Relaxed structures from a DFT study of an O vacancy in amorphous InGaZnO4 (cooled at 3 K/ps)

They can include metastable forms and reference structures, such as a clean host or a free molecule. Learned potentials proposed many of the starting structures, and made any amorphous part.

A periodic cell (Ga24In24O95Zn24, charge +2), relaxed in HSE06:
167
Lattice="12.8775 0 0 0 12.8775 0 0 0 12.8775" pbc="T T T"
O 5.175 4.516 0.475
O 10.605 10.742 0.491
O 9.992 1.268 0.556
O 5.271 1.448 0.557
O 11.05 7.17 0.571
O 8.395 8.851 0.585
O 1.303 10.178 0.749
Zn 9.194 12.27 0.88
Zn 11.736 0.852 1.01
O 9.736 4.608 1.108
In 3.198 4.821 1.119
O 5.875 8.519 1.083
Zn 12.42 11.002 1.09
In 3.45 11.181 1.113
Zn 10.293 8.909 1.206
Ga 7.612 7.245 1.258
O 5.582 11.59 1.423
O 0.652 1.448 1.55
In 2.147 8.299 1.486
In 8.826 2.664 1.655
O 3.514 6.769 1.682
In 7.05 10.159 1.782
Ga 6.013 0.473 1.899
O 1.387 4.298 1.918
Ga 10.509 6.043 1.946
O 7.803 0.716 2.092
Zn 6.007 4.749 2.317
O 9.2 7.27 2.51
O 8.715 11.123 2.466
O 0.625 7.537 2.55
O 3.555 9.446 2.612
O 11.826 12.448 2.636
O 7.186 3.379 2.741
O 6.633 6.521 2.655
O 11.601 9.541 2.702
O 2.605 12.079 2.733
Ga 0.935 2.772 2.8
In 4.945 7.815 2.895
Zn 0.583 5.68 3.015
Zn 0.871 12.784 2.978
O 4.199 4.265 3.137
O 11.553 5.441 3.281
O 5.217 1.094 3.422
O 9.834 2.654 3.649
In 10.495 11 3.604
Ga 4.17 2.523 3.671
O 2.374 2.142 3.804
Ga 12.814 8.692 3.765
O 6.681 9.077 3.751
Zn 8.068 12.673 3.775
O 12.445 2.78 4.032
Zn 11.14 1.171 4.106
In 8.422 7.912 4.271
In 2.946 10.815 4.291
Ga 10.888 4.111 4.384
In 7.887 3.311 4.634
O 1.165 9.828 4.594
O 6.534 11.801 4.602
Zn 3.454 5.338 4.688
O 1.597 5.653 4.657
O 9.788 12.647 4.659
O 4.633 6.965 4.816
O 0.881 0.1 4.899
O 9.212 4.881 4.917
O 9.519 9.559 4.901
Ga 6.161 10.146 5.207
Ga 2.333 1.165 5.428
O 12.467 7.927 5.434
In 5.624 0.523 5.537
O 7.6 1.472 5.576
O 4.319 2.247 5.562
O 6.261 4.515 5.616
O 4.343 9.927 5.58
O 3.509 12.566 5.626
Ga 5.989 6.311 5.949
Ga 0.922 6.735 5.897
O 7.72 7.083 6.023
Zn 12.742 2.709 6.103
O 11.62 4.265 6.14
O 11.86 10.713 6.117
O 11.381 1.22 6.242
Zn 3.849 8.207 6.381
Ga 0.525 9.495 6.392
Ga 10.117 10.228 6.484
In 9.354 0.746 6.578
Ga 4.971 3.601 6.621
Zn 8.924 5.505 6.636
In 12.758 12.583 6.645
O 3.7 4.884 6.662
O 1.961 8.076 6.751
O 1.441 1.929 6.862
O 6.905 9.849 6.868
O 1.438 11.003 7.272
O 5.313 7.301 7.377
O 9.553 11.739 7.441
O 0.636 5.816 7.489
O 5.698 12.618 7.531
In 3.423 11.725 7.556
Zn 7.688 8.275 7.691
Ga 11.819 5.123 7.762
O 9.154 2.44 7.872
O 9.619 9.125 7.898
O 5.757 2.737 7.986
O 10.25 6.153 8.036
O 7.741 4.853 8.103
Zn 2.421 5.049 8.064
O 12.69 8.999 8.223
Ga 6.268 10.968 8.189
Ga 7.495 3.068 8.583
Zn 1.175 7.515 8.703
O 0.224 0.065 8.758
Zn 1.729 1.563 8.847
O 4.559 10.438 8.762
O 3.312 0.469 8.861
O 11.961 3.726 8.984
In 0.29 10.809 9.145
Ga 9.412 10.789 9.101
In 5.308 1.062 9.237
Ga 10.312 2.95 9.22
In 10.965 8.014 9.212
O 2.888 6.648 9.294
In 5.134 6.745 9.309
O 2.216 3.638 9.418
Ga 8.752 5.811 9.357
O 7.408 7.259 9.392
O 7.633 11.19 9.367
O 12.569 6.793 9.831
O 7.222 1.802 9.914
O 11.142 11.423 9.857
O 9.241 4.149 10.197
O 5.165 4.883 10.262
O 10.393 1.593 10.418
O 9.668 9.386 10.426
O 1.878 10.506 10.398
Zn 3.796 10.976 10.529
In 12.039 0.422 10.555
Ga 3.657 3.863 10.616
In 0.471 3.893 10.728
O 9.725 6.722 10.73
O 5.2 12.412 10.864
O 0.743 1.854 10.953
O 4.48 2.273 11.018
Zn 6.911 11.4 11.193
Zn 2.817 6.638 11.254
In 8.179 8.206 11.31
O 6.534 9.509 11.34
O 4.724 7.269 11.379
O 12.432 9.178 11.382
In 8.607 1.396 11.486
Zn 10.912 10.415 11.558
O 2.561 4.73 11.896
O 12.06 4.921 11.92
In 12.421 7.042 11.9
Ga 1.313 9.584 11.857
Ga 4.38 0.711 12.04
In 9.879 4.979 12.007
Zn 5.853 5.707 11.985
O 8.245 12.365 12.08
O 1.601 7.714 12.309
Ga 5.159 8.817 12.283
O 3.702 9.91 12.297
O 12.566 12.559 12.442
O 7.577 6.415 12.475
Zn 1.301 0.847 12.604
Zn 6.07 2.965 12.572
O 7.949 3.012 12.579
O 2.916 12.737 12.616

A periodic cell (Ga24In24O95Zn24, charge +2), relaxed in r2SCAN:
167
Lattice="12.8775 0 0 0 12.8775 0 0 0 12.8775" pbc="T T T"
O 9.98 1.286 0.539
O 5.472 1.451 0.45
O 5.256 4.497 0.461
O 10.636 10.766 0.502
O 8.428 8.839 0.564
O 11.112 7.21 0.684
O 1.241 10.176 0.685
Zn 9.198 12.272 0.902
Zn 11.741 0.924 0.979
In 3.251 4.829 1.084
O 5.912 8.476 1.065
Zn 12.448 11.088 1.084
In 3.433 11.206 1.083
Zn 10.325 8.932 1.227
O 9.592 4.667 1.294
Ga 7.679 7.221 1.267
O 5.587 11.605 1.391
O 0.653 1.474 1.533
In 2.175 8.312 1.467
In 8.817 2.654 1.717
O 3.538 6.764 1.723
In 7.04 10.155 1.765
Ga 6.05 0.482 1.874
O 1.411 4.324 1.893
Ga 10.523 6.065 2.002
O 7.849 0.698 2.109
Zn 6.056 4.73 2.29
O 9.243 7.35 2.535
O 8.71 11.11 2.466
O 0.7 7.551 2.619
O 3.583 9.468 2.605
O 11.807 12.492 2.612
O 6.685 6.494 2.652
O 11.627 9.558 2.71
O 2.574 12.083 2.713
Ga 0.951 2.802 2.779
O 7.13 3.299 2.785
In 4.979 7.804 2.899
Zn 0.638 5.691 3.016
Zn 0.855 12.8 2.953
O 4.226 4.286 3.117
O 11.608 5.459 3.302
O 5.172 1.062 3.37
Ga 4.194 2.541 3.646
In 10.491 11.014 3.576
O 9.838 2.639 3.691
O 2.387 2.159 3.786
Ga 12.83 8.708 3.78
O 6.685 9.08 3.76
Zn 8.085 12.707 3.826
O 12.456 2.777 4.013
Zn 11.178 1.162 4.115
In 8.452 7.953 4.301
In 2.961 10.816 4.276
Ga 10.905 4.112 4.353
O 1.14 9.89 4.61
O 6.53 11.797 4.57
In 7.895 3.345 4.669
Zn 3.483 5.36 4.658
O 1.609 5.595 4.691
O 9.826 12.641 4.687
O 4.659 6.982 4.838
O 0.848 0.108 4.881
O 9.24 4.931 4.891
O 9.567 9.602 4.935
Ga 6.161 10.155 5.216
Ga 2.323 1.17 5.394
In 5.611 0.521 5.506
O 7.606 1.443 5.519
O 4.349 2.267 5.541
O 12.491 7.942 5.464
O 6.294 4.533 5.616
O 4.345 9.946 5.616
O 3.494 12.575 5.601
Ga 0.945 6.726 5.9
Ga 6.019 6.325 5.971
O 7.753 7.115 6.045
Zn 12.777 2.73 6.08
O 11.649 4.274 6.088
O 11.392 1.264 6.264
Zn 3.886 8.215 6.429
Ga 0.579 9.472 6.404
O 11.911 10.683 6.394
Ga 10.11 10.286 6.528
In 9.355 0.811 6.59
Ga 4.996 3.613 6.614
O 3.75 4.926 6.632
Zn 8.956 5.544 6.618
O 1.989 8.075 6.747
In 12.783 12.626 6.68
O 1.446 1.922 6.849
O 6.93 9.896 6.879
O 1.476 10.949 7.311
O 5.404 7.363 7.398
O 0.636 5.839 7.516
O 9.541 11.809 7.467
O 5.669 12.625 7.514
In 3.441 11.743 7.556
Ga 11.817 5.119 7.692
Zn 7.64 8.296 7.71
O 9.109 2.519 7.863
O 9.573 9.199 7.944
O 5.791 2.772 7.993
Zn 2.47 5.033 8.037
O 10.325 6.226 8.027
O 7.752 4.964 8.073
Ga 6.251 10.987 8.209
O 12.736 8.802 8.399
Ga 7.491 3.195 8.663
O 0.293 0.084 8.771
Zn 1.25 7.418 8.758
O 4.55 10.424 8.781
O 3.315 0.498 8.858
Zn 1.769 1.647 8.871
O 11.934 3.746 8.933
In 0.287 10.794 9.116
Ga 9.362 10.894 9.128
In 5.323 1.081 9.234
Ga 10.293 2.992 9.212
O 3.033 6.635 9.205
Ga 8.839 5.895 9.33
In 5.185 6.743 9.339
In 10.91 8.19 9.303
O 2.298 3.621 9.358
O 7.467 7.297 9.438
O 7.59 11.325 9.389
O 11.183 11.43 9.862
O 7.202 1.896 9.992
O 9.158 4.201 10.139
O 5.271 4.845 10.268
O 0.525 6.215 10.272
O 10.366 1.59 10.362
O 1.817 10.431 10.438
In 12.075 0.485 10.531
O 9.573 9.546 10.48
Zn 3.76 10.93 10.545
Ga 3.695 3.88 10.586
In 0.42 4.07 10.684
O 9.896 6.838 10.671
O 5.176 12.396 10.85
O 0.728 1.978 10.936
O 4.518 2.288 11.012
Zn 2.599 6.582 11.14
O 12.275 8.959 11.244
Zn 6.87 11.399 11.235
In 8.197 8.237 11.329
O 6.512 9.503 11.322
O 4.691 7.228 11.409
In 8.626 1.377 11.504
Zn 10.919 10.445 11.573
Ga 1.153 9.462 11.829
O 2.617 4.702 11.896
In 12.302 6.836 11.942
Ga 4.417 0.723 12.041
O 11.73 4.761 11.961
Zn 5.872 5.74 12.001
In 9.575 4.806 12.121
O 8.248 12.343 12.098
Ga 5.142 8.788 12.277
O 3.728 9.928 12.306
Zn 6.126 3.004 12.372
O 1.568 7.698 12.38
O 12.582 12.62 12.429
O 8.051 3.117 12.549
O 7.7 6.343 12.458
Zn 1.31 0.957 12.561
O 2.919 12.829 12.648

A periodic cell (Ga24In24O95Zn24, charge +2), relaxed in HSE06:
167
Lattice="12.8775 0 0 0 12.8775 0 0 0 12.8775" pbc="T T T"
O 5.464 1.433 0.457
O 5.252 4.505 0.468
O 10.638 10.754 0.49
O 9.979 1.287 0.55
O 8.429 8.825 0.573
O 11.113 7.19 0.693
O 1.239 10.171 0.681
Zn 9.19 12.278 0.882
Zn 11.745 0.921 0.977
In 3.253 4.838 1.098
O 5.906 8.492 1.061
Zn 12.447 11.093 1.064
In 3.437 11.206 1.076
Zn 10.333 8.919 1.217
O 9.598 4.653 1.282
Ga 7.676 7.216 1.266
O 5.587 11.596 1.412
O 0.659 1.481 1.534
In 2.165 8.309 1.466
In 8.822 2.644 1.718
O 3.527 6.767 1.728
In 7.04 10.147 1.754
Ga 6.046 0.473 1.881
O 1.428 4.329 1.921
Ga 10.508 6.054 2.007
O 7.839 0.702 2.115
Zn 6.048 4.723 2.305
O 8.701 11.111 2.446
O 6.654 6.499 2.622
O 9.22 7.318 2.555
O 0.703 7.565 2.63
O 3.574 9.457 2.588
O 11.825 12.473 2.593
O 11.606 9.547 2.727
O 2.575 12.058 2.709
Ga 0.959 2.802 2.781
O 7.158 3.315 2.786
In 4.973 7.806 2.884
Zn 0.629 5.702 3.031
Zn 0.869 12.811 2.959
O 4.221 4.269 3.126
O 11.597 5.442 3.296
O 5.183 1.068 3.377
In 10.48 11.025 3.537
Ga 4.188 2.53 3.66
O 9.849 2.633 3.679
O 2.387 2.142 3.795
Ga 12.829 8.721 3.784
O 6.698 9.088 3.751
Zn 8.087 12.705 3.824
O 12.464 2.769 4.01
Zn 11.178 1.16 4.118
In 8.466 8.001 4.3
In 2.965 10.801 4.261
Ga 10.909 4.1 4.358
O 1.14 9.905 4.608
O 6.538 11.806 4.592
In 7.9 3.333 4.665
Zn 3.48 5.362 4.666
O 1.611 5.632 4.7
O 9.834 12.63 4.675
O 4.67 6.981 4.825
O 0.837 0.103 4.89
O 9.247 4.881 4.922
O 9.589 9.624 4.931
Ga 6.157 10.157 5.203
Ga 2.316 1.15 5.396
In 5.618 0.524 5.51
O 7.619 1.448 5.53
O 4.367 2.261 5.544
O 12.502 7.966 5.471
O 6.304 4.535 5.624
O 4.347 9.925 5.566
O 3.491 12.566 5.606
Ga 0.944 6.746 5.915
Ga 6.028 6.33 5.952
O 7.758 7.124 6.019
Zn 12.776 2.714 6.069
O 11.671 4.274 6.084
O 11.389 1.248 6.262
Zn 3.893 8.214 6.422
Ga 0.602 9.489 6.399
O 11.932 10.688 6.45
Ga 10.131 10.3 6.523
In 9.361 0.808 6.585
Ga 5.005 3.614 6.612
O 3.741 4.903 6.633
Zn 8.951 5.555 6.621
In 12.786 12.632 6.69
O 1.441 1.899 6.848
O 1.989 8.092 6.75
O 6.897 9.888 6.875
O 1.486 10.954 7.327
O 5.401 7.334 7.397
O 0.629 5.852 7.523
O 9.541 11.814 7.457
O 5.665 12.645 7.512
In 3.426 11.779 7.566
Ga 11.815 5.12 7.683
Zn 7.635 8.296 7.703
O 9.122 2.496 7.877
O 9.575 9.211 7.929
O 5.794 2.775 7.992
O 10.326 6.224 8.023
O 7.774 4.946 8.085
Zn 2.476 5.04 8.051
Ga 6.237 11.002 8.191
O 12.721 8.794 8.438
Ga 7.499 3.177 8.644
O 0.283 0.07 8.774
Zn 1.235 7.413 8.775
O 4.533 10.456 8.763
O 3.322 0.521 8.859
Zn 1.768 1.658 8.877
O 11.922 3.757 8.932
In 0.277 10.788 9.109
Ga 9.358 10.891 9.112
In 5.325 1.094 9.236
Ga 10.29 2.993 9.224
O 3.029 6.645 9.21
Ga 8.844 5.892 9.334
In 5.174 6.736 9.337
In 10.887 8.197 9.29
O 2.297 3.634 9.378
O 7.472 7.291 9.431
O 7.586 11.316 9.362
O 11.179 11.425 9.855
O 7.213 1.889 9.975
O 9.176 4.209 10.155
O 5.253 4.86 10.273
O 0.543 6.196 10.306
O 10.375 1.597 10.378
O 1.79 10.43 10.443
In 12.071 0.481 10.523
O 9.559 9.542 10.463
Zn 3.744 10.932 10.537
Ga 3.694 3.88 10.605
In 0.398 4.066 10.676
O 9.902 6.853 10.653
O 5.172 12.408 10.837
O 0.711 1.986 10.926
O 4.523 2.289 11.017
Zn 2.59 6.568 11.149
Zn 6.873 11.41 11.205
In 8.198 8.231 11.326
O 12.265 8.94 11.272
O 6.539 9.51 11.341
O 4.71 7.25 11.393
In 8.625 1.384 11.493
Zn 10.909 10.429 11.557
Ga 1.137 9.456 11.832
O 2.64 4.703 11.923
In 12.291 6.832 11.943
Ga 4.42 0.723 12.035
O 11.723 4.765 11.951
Zn 5.862 5.751 12.005
In 9.581 4.787 12.126
O 8.24 12.363 12.082
Ga 5.153 8.803 12.269
O 3.749 9.951 12.298
Zn 6.123 3 12.424
O 1.572 7.705 12.384
O 12.578 12.634 12.414
O 7.702 6.35 12.454
Zn 1.31 0.958 12.555
O 8.053 3.101 12.55
O 2.926 12.838 12.654

A periodic cell (Ga24In24O95Zn24, charge +2), relaxed in r2SCAN:
167
Lattice="12.8775 0 0 0 12.8775 0 0 0 12.8775" pbc="T T T"
O 5.287 4.487 0.426
O 5.386 1.513 0.541
O 8.44 8.947 0.514
O 10.637 10.768 0.506
O 10.012 1.193 0.621
O 11.17 7.236 0.633
O 1.246 10.232 0.715
Zn 11.775 0.798 1.014
Zn 9.218 12.235 0.997
In 3.271 4.811 1.063
O 5.943 8.546 1.081
In 3.443 11.221 1.129
O 9.713 4.499 1.215
Ga 7.626 7.307 1.187
Zn 10.301 8.928 1.212
Zn 12.407 10.944 1.236
In 2.175 8.301 1.367
O 0.674 1.421 1.526
O 5.556 11.627 1.491
O 3.575 6.78 1.597
In 8.806 2.548 1.786
In 7.065 10.227 1.78
Ga 6.032 0.506 1.914
O 1.443 4.279 1.885
Ga 10.5 6.015 1.866
O 7.817 0.683 2.226
Zn 6.07 4.747 2.276
O 9.229 7.311 2.422
O 8.761 11.085 2.547
O 6.683 6.527 2.617
O 0.762 7.524 2.59
O 3.54 9.435 2.604
O 11.626 9.524 2.702
O 11.831 12.406 2.656
Ga 0.947 2.762 2.771
O 7.159 3.339 2.797
O 2.598 12.089 2.771
In 4.966 7.82 2.879
Zn 0.616 5.659 2.966
Zn 0.867 12.761 2.986
O 4.233 4.277 3.107
O 11.578 5.451 3.216
O 5.171 1.096 3.425
Ga 4.156 2.548 3.701
O 9.831 2.618 3.747
Ga 12.864 8.666 3.737
O 6.668 9.082 3.747
In 10.543 10.96 3.713
O 2.353 2.158 3.853
Zn 8.102 12.615 3.87
O 12.446 2.763 4.003
Zn 11.19 1.151 4.164
In 8.413 7.866 4.219
Ga 10.911 4.126 4.329
In 2.968 10.765 4.287
Zn 3.483 5.352 4.633
O 1.611 5.571 4.643
O 1.111 9.899 4.587
O 6.527 11.8 4.621
In 7.903 3.347 4.694
O 9.829 12.636 4.741
O 4.643 6.979 4.82
O 0.735 0.142 4.907
O 9.253 4.942 4.901
O 9.44 9.572 4.902
Ga 6.184 10.135 5.221
Ga 2.245 1.128 5.436
O 12.496 7.901 5.408
In 5.59 0.531 5.518
O 7.584 1.489 5.638
O 4.315 2.268 5.6
O 6.302 4.504 5.639
O 4.363 9.937 5.62
O 3.436 12.559 5.608
Ga 0.974 6.719 5.848
Ga 5.978 6.295 5.963
O 7.702 7.066 5.981
Zn 12.745 2.689 6.114
O 11.69 4.278 6.054
O 11.779 10.636 6.18
O 11.364 1.254 6.325
Zn 3.893 8.217 6.43
Ga 0.501 9.464 6.361
Ga 9.991 10.194 6.538
In 9.34 0.802 6.618
O 3.807 4.954 6.614
Zn 8.957 5.561 6.638
Ga 5.018 3.596 6.652
O 1.991 8.087 6.699
In 12.675 12.532 6.702
O 6.932 9.908 6.902
O 1.365 1.803 6.954
O 1.402 10.977 7.284
O 5.418 7.367 7.406
O 0.683 5.838 7.472
O 9.51 11.748 7.518
O 5.592 12.631 7.507
In 3.395 11.753 7.562
Ga 11.857 5.133 7.654
Zn 7.634 8.244 7.65
O 9.526 8.876 7.682
O 9.157 2.424 8.026
Zn 2.541 5.129 8.01
O 10.345 6.163 8.023
O 5.784 2.779 8.064
O 7.819 4.929 8.13
Ga 6.178 10.981 8.187
O 12.74 8.815 8.254
Ga 7.502 3.178 8.711
Zn 1.249 7.432 8.692
O 4.505 10.41 8.761
O 12.573 12.539 8.837
O 3.281 0.486 8.89
Zn 1.895 1.783 8.907
O 12.008 3.755 8.893
In 10.874 8.322 9.113
Ga 10.325 3.132 9.247
O 3.026 6.698 9.207
In 0.442 10.657 9.2
In 5.337 1.049 9.266
O 2.395 3.714 9.334
Ga 9.154 11.336 9.286
Ga 8.902 5.958 9.391
In 5.193 6.819 9.368
O 7.546 7.32 9.446
O 7.364 11.538 9.445
O 7.245 1.841 10.018
O 9.248 4.353 10.214
O 5.324 4.903 10.243
O 0.448 6.284 10.194
O 9.618 9.784 10.249
O 2.029 10.383 10.429
In 11.951 0.662 10.548
O 10.079 12.428 10.479
Ga 3.779 3.945 10.598
In 0.571 4.09 10.61
O 10.101 7.089 10.618
Zn 3.859 10.93 10.588
O 0.824 1.932 10.737
O 10.512 2.18 10.828
O 12.343 9.663 10.929
O 5.123 12.442 10.907
O 4.528 2.313 11.014
Zn 2.564 6.692 11.15
O 6.49 9.477 11.231
In 8.291 8.351 11.274
Zn 6.753 11.377 11.338
In 8.689 1.081 11.436
O 4.626 7.248 11.416
Zn 10.811 10.802 11.527
In 12.091 6.743 11.78
Ga 1.14 9.622 11.833
O 2.62 4.759 11.853
O 11.959 4.634 11.986
Zn 5.899 5.764 11.983
Ga 4.381 0.786 12.092
In 9.975 3.97 12.134
O 1.404 7.809 12.284
Ga 5.176 8.772 12.287
O 12.549 12.64 12.332
Zn 6.218 2.966 12.434
O 7.593 6.554 12.38
O 3.782 9.932 12.386
O 7.905 12.339 12.444
Zn 1.284 0.892 12.498
O 8.121 2.849 12.56
O 2.91 12.839 12.689

A periodic cell (Ga24In24O95Zn24, charge +2), relaxed in HSE06:
167
Lattice="12.8775 0 0 0 12.8775 0 0 0 12.8775" pbc="T T T"
O 5.279 4.498 0.435
O 5.383 1.497 0.543
O 8.438 8.932 0.523
O 10.635 10.756 0.503
O 10.017 1.205 0.633
O 11.159 7.204 0.633
O 1.249 10.231 0.712
Zn 11.779 0.793 1.018
Zn 9.204 12.249 0.974
In 3.268 4.821 1.076
O 5.934 8.555 1.076
In 3.446 11.222 1.124
O 9.716 4.481 1.203
Ga 7.614 7.307 1.185
Zn 10.306 8.909 1.196
Zn 12.404 10.929 1.233
In 2.158 8.299 1.373
O 0.678 1.429 1.536
O 5.558 11.621 1.503
O 3.555 6.781 1.611
In 8.811 2.542 1.788
In 7.056 10.218 1.77
Ga 6.025 0.498 1.919
O 1.455 4.286 1.912
Ga 10.48 5.997 1.874
O 7.807 0.693 2.225
Zn 6.059 4.744 2.296
O 9.209 7.287 2.439
O 8.736 11.096 2.525
O 6.652 6.534 2.593
O 0.751 7.543 2.602
O 3.533 9.424 2.591
O 11.844 12.392 2.643
O 11.616 9.522 2.712
Ga 0.953 2.766 2.778
O 7.185 3.357 2.798
O 2.596 12.061 2.769
In 4.956 7.82 2.865
Zn 0.605 5.675 2.979
Zn 0.878 12.777 2.995
O 4.226 4.261 3.116
O 11.565 5.431 3.213
O 5.177 1.099 3.428
Ga 4.149 2.537 3.711
O 9.839 2.607 3.739
O 6.678 9.091 3.738
In 10.514 10.973 3.653
Ga 12.858 8.682 3.753
O 2.352 2.142 3.864
Zn 8.097 12.627 3.87
O 12.452 2.755 4.006
Zn 11.19 1.145 4.171
In 8.424 7.916 4.217
Ga 10.913 4.11 4.336
In 2.965 10.75 4.277
Zn 3.479 5.353 4.641
O 1.611 5.606 4.649
O 1.114 9.902 4.603
O 6.532 11.808 4.641
In 7.908 3.336 4.69
O 9.833 12.62 4.733
O 4.655 6.977 4.811
O 0.725 0.135 4.92
O 9.26 4.893 4.93
O 9.472 9.591 4.891
Ga 6.177 10.139 5.208
Ga 2.237 1.109 5.438
O 12.502 7.917 5.422
In 5.593 0.534 5.519
O 7.601 1.488 5.637
O 4.339 2.267 5.597
O 6.313 4.513 5.648
O 4.363 9.917 5.576
O 3.434 12.553 5.615
Ga 5.994 6.306 5.945
Ga 0.973 6.735 5.864
O 7.714 7.078 5.957
Zn 12.742 2.67 6.107
O 11.702 4.27 6.055
O 11.363 1.231 6.325
O 11.807 10.635 6.25
Zn 3.898 8.214 6.418
Ga 0.518 9.47 6.379
Ga 10.016 10.212 6.528
In 9.347 0.795 6.613
Ga 5.025 3.603 6.645
O 3.79 4.93 6.614
Zn 8.956 5.567 6.639
O 1.993 8.094 6.707
In 12.679 12.527 6.717
O 6.902 9.898 6.895
O 1.369 1.795 6.952
O 1.414 10.982 7.306
O 5.416 7.338 7.408
O 0.674 5.847 7.481
O 9.504 11.753 7.509
O 5.594 12.652 7.504
Ga 11.853 5.13 7.647
Zn 7.648 8.252 7.646
In 3.385 11.784 7.571
O 9.536 8.897 7.668
O 9.173 2.413 8.023
Zn 2.535 5.123 8.018
O 10.349 6.166 8.021
O 5.788 2.784 8.056
O 7.849 4.909 8.143
Ga 6.171 10.998 8.166
O 12.741 8.811 8.288
Ga 7.511 3.157 8.678
Zn 1.232 7.421 8.714
O 4.497 10.443 8.74
O 12.585 12.538 8.846
O 3.292 0.51 8.883
Zn 1.891 1.792 8.909
O 11.999 3.764 8.894
In 10.862 8.339 9.103
O 3.011 6.693 9.214
In 0.446 10.659 9.208
In 5.335 1.065 9.261
Ga 10.321 3.138 9.25
Ga 9.156 11.331 9.277
O 2.387 3.72 9.357
Ga 8.915 5.953 9.391
In 5.162 6.806 9.36
O 7.578 7.317 9.438
O 7.368 11.521 9.421
O 7.257 1.825 9.982
O 9.284 4.367 10.232
O 5.299 4.917 10.248
O 0.457 6.264 10.24
O 9.613 9.778 10.243
O 2.026 10.387 10.431
In 11.948 0.658 10.546
O 10.081 12.423 10.463
Ga 3.773 3.943 10.618
In 0.559 4.079 10.608
O 10.127 7.104 10.609
Zn 3.855 10.938 10.576
O 0.808 1.936 10.732
O 10.501 2.162 10.813
O 12.353 9.702 10.931
O 5.123 12.458 10.89
O 4.529 2.315 11.013
Zn 2.548 6.68 11.163
O 6.513 9.484 11.245
In 8.286 8.346 11.271
Zn 6.751 11.389 11.309
In 8.676 1.085 11.409
O 4.636 7.272 11.395
Zn 10.807 10.808 11.522
In 12.041 6.696 11.772
Ga 1.141 9.625 11.833
O 2.632 4.755 11.878
O 11.949 4.6 11.978
Zn 5.879 5.78 11.986
Ga 4.386 0.789 12.083
In 9.978 3.928 12.141
O 1.426 7.829 12.292
Ga 5.182 8.786 12.277
O 12.544 12.663 12.327
O 7.58 6.57 12.376
O 3.813 9.967 12.376
O 7.913 12.35 12.411
Zn 1.285 0.889 12.505
Zn 6.217 2.97 12.491
O 8.122 2.831 12.552
O 2.92 12.851 12.698
